Relaxed structures from a DFT study of an adlayer of OH on Si-terminated CoSi2(111)

They can include metastable forms and reference structures, such as a clean host or a free molecule. Learned potentials proposed many of the starting structures, and made any amorphous part.

A slab (Co36H11O11Si72), relaxed in rev-vdW-DF2 with the first 54 atoms held:
130
Lattice="11.3475 0 0 -5.6737 9.8272 0 0 0 27.5" pbc="T T F"
Si 0 2.184 6
Si 3.783 2.184 6
Si 7.565 2.184 6
Si -1.891 5.46 6
Si 1.891 5.46 6
Si 5.674 5.46 6
Si -3.782 8.735 6
Si 0 8.735 6
Si 3.783 8.735 6
Co 1.891 1.092 6.772
Co 5.674 1.092 6.772
Co 9.456 1.092 6.772
Co 0 4.368 6.772
Co 3.783 4.368 6.772
Co 7.565 4.368 6.772
Co -1.891 7.643 6.772
Co 1.891 7.643 6.772
Co 5.674 7.643 6.772
Si 0 0 7.544
Si 3.783 0 7.544
Si 7.565 0 7.544
Si -1.891 3.276 7.544
Si 1.891 3.276 7.544
Si 5.674 3.276 7.544
Si -3.783 6.552 7.544
Si 0 6.552 7.544
Si 3.783 6.552 7.544
Si 1.891 1.092 9.088
Si 5.674 1.092 9.088
Si 9.456 1.092 9.088
Si 0 4.368 9.088
Si 3.783 4.368 9.088
Si 7.565 4.368 9.088
Si -1.891 7.643 9.088
Si 1.891 7.643 9.088
Si 5.674 7.643 9.088
Co 0 0 9.861
Co 3.783 0 9.861
Co 7.565 0 9.861
Co -1.891 3.276 9.861
Co 1.891 3.276 9.861
Co 5.674 3.276 9.861
Co -3.783 6.552 9.861
Co 0 6.552 9.861
Co 3.783 6.552 9.861
Si 0 2.184 10.633
Si 3.783 2.184 10.633
Si 7.565 2.184 10.633
Si -1.891 5.46 10.633
Si 1.891 5.46 10.633
Si 5.674 5.46 10.633
Si -3.782 8.735 10.633
Si 0 8.735 10.633
Si 3.783 8.735 10.633
Si 3.796 0.003 12.145
Si -1.878 3.264 12.13
Si 7.573 6.523 12.128
Si 5.657 9.801 12.13
Si 5.649 3.222 12.164
Si 1.918 3.258 12.155
Si 0.004 6.549 12.151
Si 3.756 6.5 12.157
Si 1.86 9.798 12.155
Co 7.572 2.154 12.915
Co 5.658 5.401 12.949
Co -0.023 2.143 13
Co -1.917 5.433 13.011
Co -3.812 8.703 12.988
Co 3.738 8.692 12.994
Co 3.795 2.153 13.114
Co 1.875 5.426 13.065
Co -0.032 8.753 13.075
Si 1.88 1.072 13.506
Si 9.435 1.067 13.536
Si -0.017 4.341 13.517
Si 7.557 4.319 13.533
Si -1.904 7.622 13.517
Si 5.66 7.591 13.477
Si 1.863 7.628 13.588
Si 5.755 1.139 13.736
Si 3.794 4.365 13.676
Si 8.138 2.469 15.197
Si 6.292 5.803 15.21
Si -3.123 9.091 15.229
Si 4.503 9.088 15.161
Si 0.593 2.522 15.264
Si -1.279 5.807 15.294
Si 0.659 9.125 15.344
Si 4.483 2.527 15.392
Si 2.557 5.859 15.351
Co 2.552 1.473 15.592
Co 0.666 4.748 15.6
Co -1.215 8.007 15.607
Co 6.371 7.997 15.559
Co 10.063 1.414 15.697
Co 8.181 4.7 15.671
Co 2.601 8.094 15.69
Co 4.403 4.735 15.853
Co 6.305 1.471 16.048
Si 0.703 0.362 16.562
Si -1.24 3.646 16.576
Si 2.416 3.599 16.614
Si -3.144 6.931 16.596
Si 0.633 6.932 16.608
Si 4.472 7.005 16.576
Si 4.289 0.292 16.652
Si 8.723 0.067 17.147
Si 6.791 3.616 17.115
O 7.246 0.717 17.723
O 5.305 4.275 17.663
O 4.524 6.825 18.24
O 4.074 0.262 18.314
O 0.712 0.367 18.258
O 2.237 3.594 18.282
O -1.243 3.732 18.274
H 5.299 5.05 18.276
O 0.481 6.927 18.277
O -3.185 6.98 18.269
H 7.362 1.484 18.36
O 7.448 3.189 18.61
O 3.786 9.529 18.612
H -4.191 9.727 18.642
H 2.788 2.936 18.745
H -0.426 3.389 18.686
H 8.419 3.368 18.702
H 1.067 6.295 18.734
H -2.428 6.532 18.693
H 4.245 7.651 18.703
H 4.739 9.8 18.672
H -1.06 9.415 18.769

A slab (Co36H11O11Si72), relaxed in rev-vdW-DF2 with the first 54 atoms held:
130
Lattice="11.3475 0 0 -5.6737 9.8272 0 0 0 27.5" pbc="T T F"
Si 0 2.184 6
Si 3.783 2.184 6
Si 7.565 2.184 6
Si -1.891 5.46 6
Si 1.891 5.46 6
Si 5.674 5.46 6
Si -3.782 8.735 6
Si 0 8.735 6
Si 3.783 8.735 6
Co 1.891 1.092 6.772
Co 5.674 1.092 6.772
Co 9.456 1.092 6.772
Co 0 4.368 6.772
Co 3.783 4.368 6.772
Co 7.565 4.368 6.772
Co -1.891 7.643 6.772
Co 1.891 7.643 6.772
Co 5.674 7.643 6.772
Si 0 0 7.544
Si 3.783 0 7.544
Si 7.565 0 7.544
Si -1.891 3.276 7.544
Si 1.891 3.276 7.544
Si 5.674 3.276 7.544
Si -3.783 6.552 7.544
Si 0 6.552 7.544
Si 3.783 6.552 7.544
Si 1.891 1.092 9.088
Si 5.674 1.092 9.088
Si 9.456 1.092 9.088
Si 0 4.368 9.088
Si 3.783 4.368 9.088
Si 7.565 4.368 9.088
Si -1.891 7.643 9.088
Si 1.891 7.643 9.088
Si 5.674 7.643 9.088
Co 0 0 9.861
Co 3.783 0 9.861
Co 7.565 0 9.861
Co -1.891 3.276 9.861
Co 1.891 3.276 9.861
Co 5.674 3.276 9.861
Co -3.783 6.552 9.861
Co 0 6.552 9.861
Co 3.783 6.552 9.861
Si 0 2.184 10.633
Si 3.783 2.184 10.633
Si 7.565 2.184 10.633
Si -1.891 5.46 10.633
Si 1.891 5.46 10.633
Si 5.674 5.46 10.633
Si -3.782 8.735 10.633
Si 0 8.735 10.633
Si 3.783 8.735 10.633
Si 5.657 3.242 12.135
Si 1.883 3.259 12.139
Si 9.46 3.255 12.135
Si -0.012 6.54 12.147
Si 3.766 6.532 12.136
Si 7.564 6.537 12.132
Si -5.656 9.803 12.134
Si 1.882 9.797 12.145
Si -1.894 9.8 12.153
Co 7.53 2.14 13
Co -0.009 2.152 13.019
Co 3.757 2.162 13.031
Co -1.909 5.447 13.028
Co 1.856 5.449 13.029
Co 5.65 5.431 12.995
Co -3.802 8.689 13.046
Co -0.006 8.715 13.031
Co 3.784 8.703 12.97
Si 9.45 1.07 13.509
Si -0.016 4.339 13.53
Si 7.564 4.329 13.483
Si 3.766 4.372 13.533
Si 5.656 7.617 13.544
Si 1.893 1.065 13.562
Si 5.653 1.074 13.582
Si -1.878 7.641 13.599
Si 1.911 7.658 13.601
Si 4.489 2.676 15.228
Si 6.433 5.805 15.163
Si 4.462 9.128 15.229
Si 0.75 2.538 15.306
Si 8.242 2.542 15.267
Si 2.589 5.834 15.251
Si -1.19 5.863 15.273
Si -3.154 9.111 15.3
Si 0.712 9.106 15.285
Co 10.184 1.5 15.581
Co 0.719 4.74 15.597
Co 8.314 4.728 15.558
Co 4.522 4.861 15.647
Co 2.694 1.466 15.668
Co 6.334 1.482 15.702
Co 6.324 7.977 15.686
Co -1.223 8.038 15.761
Co 2.578 8.023 15.775
Si 0.662 0.388 16.615
Si 8.286 0.445 16.583
Si -1.169 3.682 16.593
Si 2.595 3.697 16.615
Si 6.413 3.695 16.589
Si -3.125 6.853 16.571
Si 0.66 6.856 16.566
Si 4.528 0.918 17.102
Si 4.922 6.705 17.087
O 3.45 7.455 17.584
O -1.265 9.095 17.563
H 3.498 8.27 18.148
O 8.455 0.2 18.249
O 0.513 7.039 18.233
H -0.626 8.723 18.216
O 0.54 0.426 18.284
O -1.233 3.73 18.269
O 2.472 3.668 18.275
O 6.334 3.681 18.27
O -3.117 6.778 18.265
O 4.521 1.673 18.594
H 5.991 4.551 18.609
H -2.539 6.068 18.611
O 5.572 6.329 18.594
H 9.001 0.876 18.694
H 5.226 2.371 18.673
H 3.051 2.968 18.664
H -0.371 3.547 18.692
H 6.532 6.568 18.672
H 1.289 6.747 18.746
H -4.472 9.718 18.759

A slab (Co36H11O11Si72), relaxed in rev-vdW-DF2 with the first 54 atoms held:
130
Lattice="11.3475 0 0 -5.6737 9.8272 0 0 0 27.5" pbc="T T F"
Si 0 2.184 6
Si 3.783 2.184 6
Si 7.565 2.184 6
Si -1.891 5.46 6
Si 1.891 5.46 6
Si 5.674 5.46 6
Si -3.782 8.735 6
Si 0 8.735 6
Si 3.783 8.735 6
Co 1.891 1.092 6.772
Co 5.674 1.092 6.772
Co 9.456 1.092 6.772
Co 0 4.368 6.772
Co 3.783 4.368 6.772
Co 7.565 4.368 6.772
Co -1.891 7.643 6.772
Co 1.891 7.643 6.772
Co 5.674 7.643 6.772
Si 0 0 7.544
Si 3.783 0 7.544
Si 7.565 0 7.544
Si -1.891 3.276 7.544
Si 1.891 3.276 7.544
Si 5.674 3.276 7.544
Si -3.783 6.552 7.544
Si 0 6.552 7.544
Si 3.783 6.552 7.544
Si 1.891 1.092 9.088
Si 5.674 1.092 9.088
Si 9.456 1.092 9.088
Si 0 4.368 9.088
Si 3.783 4.368 9.088
Si 7.565 4.368 9.088
Si -1.891 7.643 9.088
Si 1.891 7.643 9.088
Si 5.674 7.643 9.088
Co 0 0 9.861
Co 3.783 0 9.861
Co 7.565 0 9.861
Co -1.891 3.276 9.861
Co 1.891 3.276 9.861
Co 5.674 3.276 9.861
Co -3.783 6.552 9.861
Co 0 6.552 9.861
Co 3.783 6.552 9.861
Si 0 2.184 10.633
Si 3.783 2.184 10.633
Si 7.565 2.184 10.633
Si -1.891 5.46 10.633
Si 1.891 5.46 10.633
Si 5.674 5.46 10.633
Si -3.782 8.735 10.633
Si 0 8.735 10.633
Si 3.783 8.735 10.633
Si 5.659 3.232 12.146
Si -1.876 3.263 12.141
Si 1.882 3.251 12.148
Si 3.766 6.53 12.133
Si 7.574 6.531 12.133
Si -1.894 9.81 12.148
Si 1.891 9.81 12.14
Si 5.673 9.804 12.137
Si -0.023 6.545 12.151
Co -0.021 2.144 13.041
Co 7.562 2.146 12.95
Co 1.851 5.442 13.012
Co 5.644 5.419 12.984
Co -1.914 5.453 13.043
Co -3.787 8.698 13.026
Co -0.018 8.746 12.992
Co 3.764 8.706 13.011
Co 3.769 2.149 13.056
Si -0.019 4.343 13.549
Si 7.558 4.326 13.499
Si 3.751 4.363 13.529
Si 1.875 7.64 13.54
Si 5.674 7.607 13.497
Si 1.882 1.074 13.551
Si 5.698 1.103 13.648
Si 9.44 1.073 13.559
Si -1.862 7.641 13.622
Si 4.489 2.613 15.244
Si 6.365 5.824 15.217
Si -3.093 9.146 15.247
Si 0.674 9.082 15.232
Si 4.546 9.085 15.198
Si 8.188 2.49 15.258
Si 0.67 2.558 15.331
Si -1.216 5.868 15.323
Si 2.585 5.886 15.279
Co 8.273 4.705 15.576
Co 0.709 4.777 15.608
Co 4.482 4.788 15.606
Co 6.419 8.007 15.584
Co 2.626 8.107 15.64
Co 10.124 1.44 15.697
Co 2.627 1.496 15.669
Co -1.241 8.025 15.81
Co 6.252 1.433 15.874
Si 0.733 0.365 16.59
Si -1.225 3.676 16.607
Si 2.559 3.712 16.612
Si 6.364 3.728 16.57
Si -3.185 6.838 16.617
Si 0.747 6.936 16.595
Si 4.511 6.93 16.61
Si 8.727 0.138 17.078
Si 4.275 0.924 17.146
O 7.237 0.834 17.615
O -1.348 9.106 17.613
O 0.699 0.286 18.287
H 7.336 1.558 18.272
O 6.381 3.565 18.27
O 2.365 3.716 18.269
O -1.265 3.805 18.279
O -3.23 6.73 18.287
O 4.427 6.893 18.269
O 0.581 7.098 18.262
H -0.671 8.812 18.264
O 4.367 1.69 18.632
H 4.14 7.769 18.629
O 3.712 9.602 18.579
H 10.34 0.038 18.664
H 5.045 2.41 18.683
H 2.898 3.01 18.702
H -0.409 3.608 18.706
H -2.538 6.142 18.651
H -4.416 9.399 18.652
H 6.493 4.405 18.755
H 1.326 6.755 18.79

A slab (Co36H11O11Si72), relaxed in rev-vdW-DF2 with the first 54 atoms held:
130
Lattice="11.3475 0 0 -5.6737 9.8272 0 0 0 27.5" pbc="T T F"
Si 0 2.184 6
Si 3.783 2.184 6
Si 7.565 2.184 6
Si -1.891 5.46 6
Si 1.891 5.46 6
Si 5.674 5.46 6
Si -3.782 8.735 6
Si 0 8.735 6
Si 3.783 8.735 6
Co 1.891 1.092 6.772
Co 5.674 1.092 6.772
Co 9.456 1.092 6.772
Co 0 4.368 6.772
Co 3.783 4.368 6.772
Co 7.565 4.368 6.772
Co -1.891 7.643 6.772
Co 1.891 7.643 6.772
Co 5.674 7.643 6.772
Si 0 0 7.544
Si 3.783 0 7.544
Si 7.565 0 7.544
Si -1.891 3.276 7.544
Si 1.891 3.276 7.544
Si 5.674 3.276 7.544
Si -3.783 6.552 7.544
Si 0 6.552 7.544
Si 3.783 6.552 7.544
Si 1.891 1.092 9.088
Si 5.674 1.092 9.088
Si 9.456 1.092 9.088
Si 0 4.368 9.088
Si 3.783 4.368 9.088
Si 7.565 4.368 9.088
Si -1.891 7.643 9.088
Si 1.891 7.643 9.088
Si 5.674 7.643 9.088
Co 0 0 9.861
Co 3.783 0 9.861
Co 7.565 0 9.861
Co -1.891 3.276 9.861
Co 1.891 3.276 9.861
Co 5.674 3.276 9.861
Co -3.783 6.552 9.861
Co 0 6.552 9.861
Co 3.783 6.552 9.861
Si 0 2.184 10.633
Si 3.783 2.184 10.633
Si 7.565 2.184 10.633
Si -1.891 5.46 10.633
Si 1.891 5.46 10.633
Si 5.674 5.46 10.633
Si -3.782 8.735 10.633
Si 0 8.735 10.633
Si 3.783 8.735 10.633
Si 1.88 3.268 12.132
Si 5.666 3.254 12.132
Si 9.448 3.253 12.136
Si 0.008 6.539 12.138
Si 3.77 6.53 12.15
Si 7.554 6.52 12.139
Si -1.885 9.8 12.136
Si 1.883 9.799 12.148
Si 5.667 9.798 12.135
Co -0.025 2.155 13.004
Co 3.758 2.167 13.003
Co 7.538 2.159 13.022
Co -1.896 5.433 12.997
Co 1.854 5.438 13.044
Co 5.662 5.425 13.033
Co -3.813 8.686 13.011
Co 3.768 8.707 13.002
Co -0.001 8.706 13.05
Si 1.89 1.055 13.489
Si 5.654 1.071 13.531
Si 9.454 1.071 13.545
Si -0.015 4.337 13.549
Si 3.771 4.366 13.54
Si -1.892 7.632 13.523
Si 7.582 4.354 13.559
Si 1.906 7.639 13.626
Si 5.65 7.62 13.563
Si 0.765 2.529 15.194
Si 4.484 2.623 15.239
Si 8.28 2.582 15.228
Si 6.45 5.829 15.213
Si -1.183 5.873 15.211
Si 2.531 5.796 15.296
Si -3.109 9.124 15.265
Si 0.737 9.124 15.343
Si 4.456 9.162 15.269
Co 2.652 1.48 15.554
Co 6.391 1.512 15.589
Co 4.518 4.849 15.641
Co -1.163 8.062 15.613
Co 10.202 1.544 15.662
Co 0.642 4.684 15.699
Co 8.304 4.774 15.708
Co 6.335 8.022 15.681
Co 2.593 8.006 15.794
Si 0.718 0.404 16.583
Si 4.502 0.455 16.599
Si 8.259 0.508 16.603
Si 2.63 3.637 16.603
Si 6.317 3.639 16.561
Si 0.614 6.881 16.615
Si -3.056 7.044 16.564
Si -0.773 3.404 17.109
Si 4.951 6.729 17.081
O -2.167 4.337 17.53
O 3.535 7.571 17.604
H 8.508 3.917 18.124
O 6.509 3.687 18.223
H 2.893 7.121 18.202
O 0.759 0.471 18.273
O 8.123 0.466 18.263
O 4.38 0.584 18.27
O 2.689 3.623 18.27
O 0.809 6.8 18.297
O -3.126 7.061 18.258
H 3.24 2.903 18.635
H 6.117 4.529 18.58
H 0.809 5.88 18.63
O 5.615 6.285 18.562
H 1.542 0.035 18.663
H 8.857 0.016 18.72
H 5.224 0.455 18.744
H 0.237 2.223 18.745
O -0.307 3.037 18.65
H 6.532 6.636 18.695
H -2.346 6.67 18.695

A slab (Co36H13O13Si72), relaxed in rev-vdW-DF2 with the first 54 atoms held:
134
Lattice="11.3475 0 0 -5.6737 9.8272 0 0 0 27.5" pbc="T T F"
Si 0 2.184 6
Si 3.783 2.184 6
Si 7.565 2.184 6
Si -1.891 5.46 6
Si 1.891 5.46 6
Si 5.674 5.46 6
Si -3.782 8.735 6
Si 0 8.735 6
Si 3.783 8.735 6
Co 1.891 1.092 6.772
Co 5.674 1.092 6.772
Co 9.456 1.092 6.772
Co 0 4.368 6.772
Co 3.783 4.368 6.772
Co 7.565 4.368 6.772
Co -1.891 7.643 6.772
Co 1.891 7.643 6.772
Co 5.674 7.643 6.772
Si 0 0 7.544
Si 3.783 0 7.544
Si 7.565 0 7.544
Si -1.891 3.276 7.544
Si 1.891 3.276 7.544
Si 5.674 3.276 7.544
Si -3.783 6.552 7.544
Si 0 6.552 7.544
Si 3.783 6.552 7.544
Si 1.891 1.092 9.088
Si 5.674 1.092 9.088
Si 9.456 1.092 9.088
Si 0 4.368 9.088
Si 3.783 4.368 9.088
Si 7.565 4.368 9.088
Si -1.891 7.643 9.088
Si 1.891 7.643 9.088
Si 5.674 7.643 9.088
Co 0 0 9.861
Co 3.783 0 9.861
Co 7.565 0 9.861
Co -1.891 3.276 9.861
Co 1.891 3.276 9.861
Co 5.674 3.276 9.861
Co -3.783 6.552 9.861
Co 0 6.552 9.861
Co 3.783 6.552 9.861
Si 0 2.184 10.633
Si 3.783 2.184 10.633
Si 7.565 2.184 10.633
Si -1.891 5.46 10.633
Si 1.891 5.46 10.633
Si 5.674 5.46 10.633
Si -3.782 8.735 10.633
Si 0 8.735 10.633
Si 3.783 8.735 10.633
Si -1.872 3.282 12.164
Si 1.925 3.279 12.172
Si 5.69 3.273 12.163
Si 0.03 6.536 12.184
Si 3.797 6.542 12.188
Si -3.763 6.553 12.191
Si -1.876 9.805 12.185
Si 1.904 9.794 12.176
Si 5.684 9.808 12.158
Co 0.017 2.204 12.941
Co 7.576 2.173 12.906
Co 3.818 2.182 12.966
Co 1.911 5.448 12.98
Co -1.871 5.455 12.951
Co 5.688 5.453 12.951
Co -3.791 8.741 13.014
Co 0.01 8.715 12.975
Co 3.794 8.722 13.001
Si 1.905 1.118 13.576
Si 5.698 1.083 13.63
Si 9.469 1.102 13.566
Si 7.575 4.353 13.632
Si 0.013 4.384 13.715
Si 3.795 4.364 13.69
Si -1.88 7.629 13.689
Si 1.886 7.622 13.725
Si 5.676 7.616 13.692
Si 7.716 2.055 15.19
Si 3.641 2.01 15.3
Si -0.007 2.338 15.25
Si -1.977 5.331 15.276
Si 2 5.326 15.306
Si 5.724 5.559 15.281
Si 3.61 8.611 15.331
Si 0.002 8.892 15.334
Si -3.59 8.534 15.366
Co 1.677 0.889 15.826
Co 9.662 0.939 15.839
Co 5.7 1.3 15.925
Co 7.431 4.211 15.927
Co 3.951 4.211 15.956
Co 0.003 4.458 16.038
Co -1.662 7.475 16.011
Co 1.726 7.537 16.015
Co 5.661 7.739 15.955
Si 1.896 3.148 16.635
Si 3.779 6.47 16.589
Si 7.609 0.062 16.72
Si 9.388 3.142 16.658
Si 7.623 6.425 16.75
Si -1.918 9.794 16.761
Si -0.02 0.402 17.342
Si 6.152 3.032 17.441
Si -0.554 6.792 17.823
O 4.667 3.775 17.928
O 5.566 8.601 17.898
O -0.191 5.143 18.034
O 1.051 7.337 17.951
O 1.993 3.096 18.319
O 3.766 6.435 18.289
O 3.654 0.113 18.42
O 7.718 0.054 18.376
O 9.487 3.152 18.376
H -0.87 4.527 18.429
H 4.717 4.612 18.447
O 7.39 6.716 18.409
H 6.345 8.191 18.365
H 1.709 6.849 18.492
H 2.931 3.042 18.608
H 4.226 7.237 18.629
H -1.235 2.425 18.688
H 7.279 0.836 18.789
O 0.034 1.28 18.779
H 0.831 1.877 18.827
O 6.833 2.672 18.929
H 7.797 2.901 18.949
H -3.115 6.862 18.904
H -1.732 9.143 18.916
O -1.319 7.242 19.284
H -0.876 7.005 20.119

A slab (Co36H13O13Si72), relaxed in rev-vdW-DF2 with the first 54 atoms held:
134
Lattice="11.3475 0 0 -5.6737 9.8272 0 0 0 27.5" pbc="T T F"
Si 0 2.184 6
Si 3.783 2.184 6
Si 7.565 2.184 6
Si -1.891 5.46 6
Si 1.891 5.46 6
Si 5.674 5.46 6
Si -3.782 8.735 6
Si 0 8.735 6
Si 3.783 8.735 6
Co 1.891 1.092 6.772
Co 5.674 1.092 6.772
Co 9.456 1.092 6.772
Co 0 4.368 6.772
Co 3.783 4.368 6.772
Co 7.565 4.368 6.772
Co -1.891 7.643 6.772
Co 1.891 7.643 6.772
Co 5.674 7.643 6.772
Si 0 0 7.544
Si 3.783 0 7.544
Si 7.565 0 7.544
Si -1.891 3.276 7.544
Si 1.891 3.276 7.544
Si 5.674 3.276 7.544
Si -3.783 6.552 7.544
Si 0 6.552 7.544
Si 3.783 6.552 7.544
Si 1.891 1.092 9.088
Si 5.674 1.092 9.088
Si 9.456 1.092 9.088
Si 0 4.368 9.088
Si 3.783 4.368 9.088
Si 7.565 4.368 9.088
Si -1.891 7.643 9.088
Si 1.891 7.643 9.088
Si 5.674 7.643 9.088
Co 0 0 9.861
Co 3.783 0 9.861
Co 7.565 0 9.861
Co -1.891 3.276 9.861
Co 1.891 3.276 9.861
Co 5.674 3.276 9.861
Co -3.783 6.552 9.861
Co 0 6.552 9.861
Co 3.783 6.552 9.861
Si 0 2.184 10.633
Si 3.783 2.184 10.633
Si 7.565 2.184 10.633
Si -1.891 5.46 10.633
Si 1.891 5.46 10.633
Si 5.674 5.46 10.633
Si -3.782 8.735 10.633
Si 0 8.735 10.633
Si 3.783 8.735 10.633
Si -1.866 3.283 12.165
Si 1.925 3.278 12.172
Si 5.69 3.278 12.16
Si 0.034 6.535 12.18
Si 3.796 6.538 12.186
Si -3.761 6.557 12.192
Si -1.877 9.804 12.185
Si 1.907 9.795 12.175
Si 5.683 9.808 12.161
Co 0.02 2.204 12.939
Co 7.582 2.176 12.901
Co 3.819 2.183 12.962
Co 1.912 5.445 12.983
Co -1.866 5.457 12.955
Co 5.688 5.457 12.959
Co -3.794 8.743 13.026
Co 0.014 8.714 12.978
Co 3.79 8.716 12.995
Si 1.907 1.12 13.586
Si 5.701 1.085 13.609
Si 9.473 1.099 13.575
Si 7.578 4.357 13.621
Si 0.017 4.383 13.72
Si 3.795 4.364 13.688
Si -1.88 7.632 13.676
Si 1.888 7.617 13.726
Si 5.674 7.623 13.698
Si 7.718 2.075 15.183
Si -0.003 2.332 15.249
Si 3.641 2.015 15.292
Si -1.981 5.322 15.281
Si 1.999 5.323 15.311
Si 5.714 5.581 15.286
Si 3.629 8.623 15.319
Si 0.012 8.896 15.333
Si -3.566 8.527 15.389
Co 1.681 0.881 15.844
Co 9.649 0.963 15.855
Co 5.703 1.302 15.895
Co 7.404 4.215 15.913
Co 3.958 4.222 15.952
Co 0.003 4.447 16.049
Co -1.632 7.463 15.989
Co 1.733 7.538 16.018
Co 5.678 7.762 15.967
Si 3.774 6.488 16.592
Si 7.631 0.072 16.672
Si 1.915 3.132 16.653
Si 9.389 3.168 16.661
Si 7.62 6.402 16.744
Si -1.893 9.801 16.758
Si -0.022 0.466 17.366
Si 6.135 3.032 17.424
Si -0.559 6.798 17.848
O 4.72 3.872 17.937
O 5.669 8.647 17.93
O -0.152 5.149 18.014
O 1.055 7.37 18.035
O 2.169 3.117 18.312
O 3.739 6.528 18.289
O 7.649 0.038 18.366
O 3.774 0.101 18.417
O 9.459 3.236 18.376
H 4.002 3.358 18.397
O 7.483 6.622 18.417
H 4.874 8.344 18.426
H -0.818 4.567 18.472
H 1.681 6.776 18.511
H 4.185 5.728 18.649
H 6.926 7.419 18.587
H 1.517 9.051 18.681
O 0.036 1.324 18.803
H 1.595 2.45 18.765
H 8.543 3.13 18.766
H 7.062 1.607 18.907
H -0.695 1.991 18.871
O 6.859 2.581 18.871
H -1.662 9.101 18.899
H -2.236 7.017 19.261
O -1.274 7.248 19.291

A slab (Co36H13O13Si72), relaxed in rev-vdW-DF2 with the first 54 atoms held:
134
Lattice="11.3475 0 0 -5.6737 9.8272 0 0 0 27.5" pbc="T T F"
Si 0 2.184 6
Si 3.783 2.184 6
Si 7.565 2.184 6
Si -1.891 5.46 6
Si 1.891 5.46 6
Si 5.674 5.46 6
Si -3.782 8.735 6
Si 0 8.735 6
Si 3.783 8.735 6
Co 1.891 1.092 6.772
Co 5.674 1.092 6.772
Co 9.456 1.092 6.772
Co 0 4.368 6.772
Co 3.783 4.368 6.772
Co 7.565 4.368 6.772
Co -1.891 7.643 6.772
Co 1.891 7.643 6.772
Co 5.674 7.643 6.772
Si 0 0 7.544
Si 3.783 0 7.544
Si 7.565 0 7.544
Si -1.891 3.276 7.544
Si 1.891 3.276 7.544
Si 5.674 3.276 7.544
Si -3.783 6.552 7.544
Si 0 6.552 7.544
Si 3.783 6.552 7.544
Si 1.891 1.092 9.088
Si 5.674 1.092 9.088
Si 9.456 1.092 9.088
Si 0 4.368 9.088
Si 3.783 4.368 9.088
Si 7.565 4.368 9.088
Si -1.891 7.643 9.088
Si 1.891 7.643 9.088
Si 5.674 7.643 9.088
Co 0 0 9.861
Co 3.783 0 9.861
Co 7.565 0 9.861
Co -1.891 3.276 9.861
Co 1.891 3.276 9.861
Co 5.674 3.276 9.861
Co -3.783 6.552 9.861
Co 0 6.552 9.861
Co 3.783 6.552 9.861
Si 0 2.184 10.633
Si 3.783 2.184 10.633
Si 7.565 2.184 10.633
Si -1.891 5.46 10.633
Si 1.891 5.46 10.633
Si 5.674 5.46 10.633
Si -3.782 8.735 10.633
Si 0 8.735 10.633
Si 3.783 8.735 10.633
Si -1.868 3.283 12.166
Si 1.924 3.28 12.171
Si 5.693 3.274 12.163
Si 0.025 6.538 12.184
Si 3.799 6.537 12.184
Si -3.761 6.554 12.193
Si -5.664 9.808 12.159
Si -1.877 9.807 12.183
Si 1.906 9.795 12.174
Co 0.018 2.203 12.944
Co 7.583 2.173 12.902
Co 3.819 2.184 12.967
Co -1.877 5.454 12.962
Co 1.91 5.451 12.976
Co 5.692 5.453 12.952
Co -3.789 8.742 13.017
Co 0.009 8.72 12.982
Co 3.791 8.715 12.99
Si 1.907 1.12 13.574
Si 5.7 1.088 13.617
Si 9.473 1.097 13.572
Si 7.571 4.349 13.648
Si 0.014 4.387 13.712
Si 3.795 4.366 13.686
Si -1.88 7.63 13.692
Si 1.884 7.621 13.719
Si 5.677 7.617 13.686
Si 7.72 2.068 15.182
Si 3.637 2.019 15.303
Si -0.016 2.355 15.256
Si -1.99 5.315 15.294
Si 2.002 5.335 15.3
Si 5.726 5.558 15.277
Si 3.627 8.618 15.307
Si 0.003 8.901 15.34
Si -3.587 8.532 15.368
Co 1.668 0.891 15.822
Co 9.662 0.951 15.854
Co 5.701 1.309 15.906
Co 3.951 4.225 15.952
Co 7.412 4.192 15.958
Co 0.013 4.48 16.031
Co -1.656 7.471 16.017
Co 1.724 7.544 16.007
Co 5.665 7.741 15.95
Si 1.897 3.155 16.631
Si 3.779 6.484 16.57
Si 7.646 0.069 16.674
Si 9.378 3.138 16.698
Si 7.615 6.423 16.754
Si -1.923 9.796 16.753
Si -0.03 0.404 17.355
Si 6.114 3.021 17.495
Si -0.561 6.789 17.832
O 4.654 3.849 17.916
O 5.557 8.596 17.896
O -0.152 5.159 18.036
O 1.056 7.368 18.04
O 2 3.104 18.313
O 3.768 6.45 18.275
O 7.712 0.046 18.359
O 3.667 0.12 18.412
O -1.791 3.203 18.381
H -0.822 4.503 18.412
H 4.697 4.7 18.412
O 7.376 6.731 18.408
H 6.338 8.185 18.362
H 1.695 6.753 18.469
H 2.94 3.094 18.601
H 4.248 7.245 18.605
H -1.214 2.456 18.713
H 1.546 9.093 18.697
O 0.075 1.253 18.799
H 0.863 1.86 18.834
H -3.13 6.847 18.911
H -1.785 9.134 18.914
H 7.144 1.714 18.995
O 6.573 2.516 18.989
O -1.345 7.227 19.289
H -0.951 6.922 20.126
